Relaxed structures: I4/mmm In(101) on R-3m PtTe(0001)

4 cells of In(101) on 3 of PtTe(0001), with [1-1-1] along [10-10]; the film is strained by +3.7% and +3.1% in the plane and −5.7% along its normal. The learned potential PET-MAD placed the film on the substrate, for up to three pairs of terminations. DFT then relaxed up to 6 Å on each side of the interface, with the rest of the substrate held and the rest of the film rigid, and the same atoms of each slab alone.

The interface (In20Pt12Te12), relaxed in r2SCAN+rVV10:
44
Lattice="0 6.8589 0 -5.94 -3.4294 0 0 0 38.4" pbc="T T F"
Te -3.966 -0.003 7.356
Te -0.006 -0.003 7.356
Te -1.986 3.427 7.356
Pt -1.985 -1.146 8.59
Pt -3.965 2.284 8.59
Pt -0.005 2.284 8.59
Pt -3.964 -2.288 10.078
Pt -1.984 1.142 10.078
Pt -0.004 4.571 10.078
Te -3.964 0 11.331
Te -0.004 0 11.331
Te -1.984 3.43 11.331
Te -5.912 -1.162 14.095
Te -3.956 2.271 14.089
Te -1.961 5.718 14.093
Pt -5.937 1.129 15.336
Pt -1.973 1.15 15.333
Pt -3.935 4.558 15.335
Pt -3.95 -0.008 16.803
Pt -5.932 3.428 16.793
Pt -1.967 3.422 16.846
Te -1.963 -1.113 18.049
Te -3.981 2.267 18.04
Te -5.896 -1.171 18.058
In -2.001 3.482 20.704
In -4.882 -1.993 20.944
In -2.017 0.184 20.937
In -5.086 1.529 20.932
In -4.002 -0.184 23.469
In -0.934 1.79 23.461
In -3.908 3.15 23.494
In -1.104 5.148 23.477
In -2.97 1.56 26.034
In 0 3.275 26.034
In -2.97 4.99 26.034
In 0 6.705 26.034
In -4.958 -1.863 28.534
In -1.988 -0.148 28.534
In -4.958 1.567 28.534
In -1.988 3.281 28.534
In -3.974 -0.133 31.154
In -1.004 1.582 31.154
In -3.974 3.296 31.154
In -1.004 5.011 31.154

The strained slab of I4/mmm In(101) alone (In20), relaxed in r2SCAN+rVV10:
20
Lattice="0 6.8589 0 -5.94 -3.4294 0 0 0 24" pbc="T T F"
In -4.932 -1.808 6.929
In -1.962 -0.093 6.929
In -4.932 1.622 6.929
In -1.962 3.337 6.929
In -3.957 -0.097 9.497
In -0.987 1.617 9.497
In -3.957 3.332 9.497
In -0.987 5.047 9.497
In -2.983 1.617 11.997
In -0.013 3.332 11.997
In -2.983 5.046 11.997
In -0.013 6.761 11.997
In -4.971 -1.806 14.496
In -2.001 -0.092 14.496
In -4.971 1.623 14.496
In -2.001 3.338 14.496
In -3.987 -0.076 17.117
In -1.017 1.638 17.117
In -3.987 3.353 17.117
In -1.017 5.068 17.117
